Relaxed crystal structures

FePd2Cu (I4/mmm), relaxed in PBE:
{"group": "I4/mmm", "cell": {"a": 3.955, "c": 7.08}, "sites": [["Pd", "4d", 0, 0.5, 0.25], ["Fe", "2a", 0, 0, 0], ["Cu", "2b", 0, 0, 0.5]]}
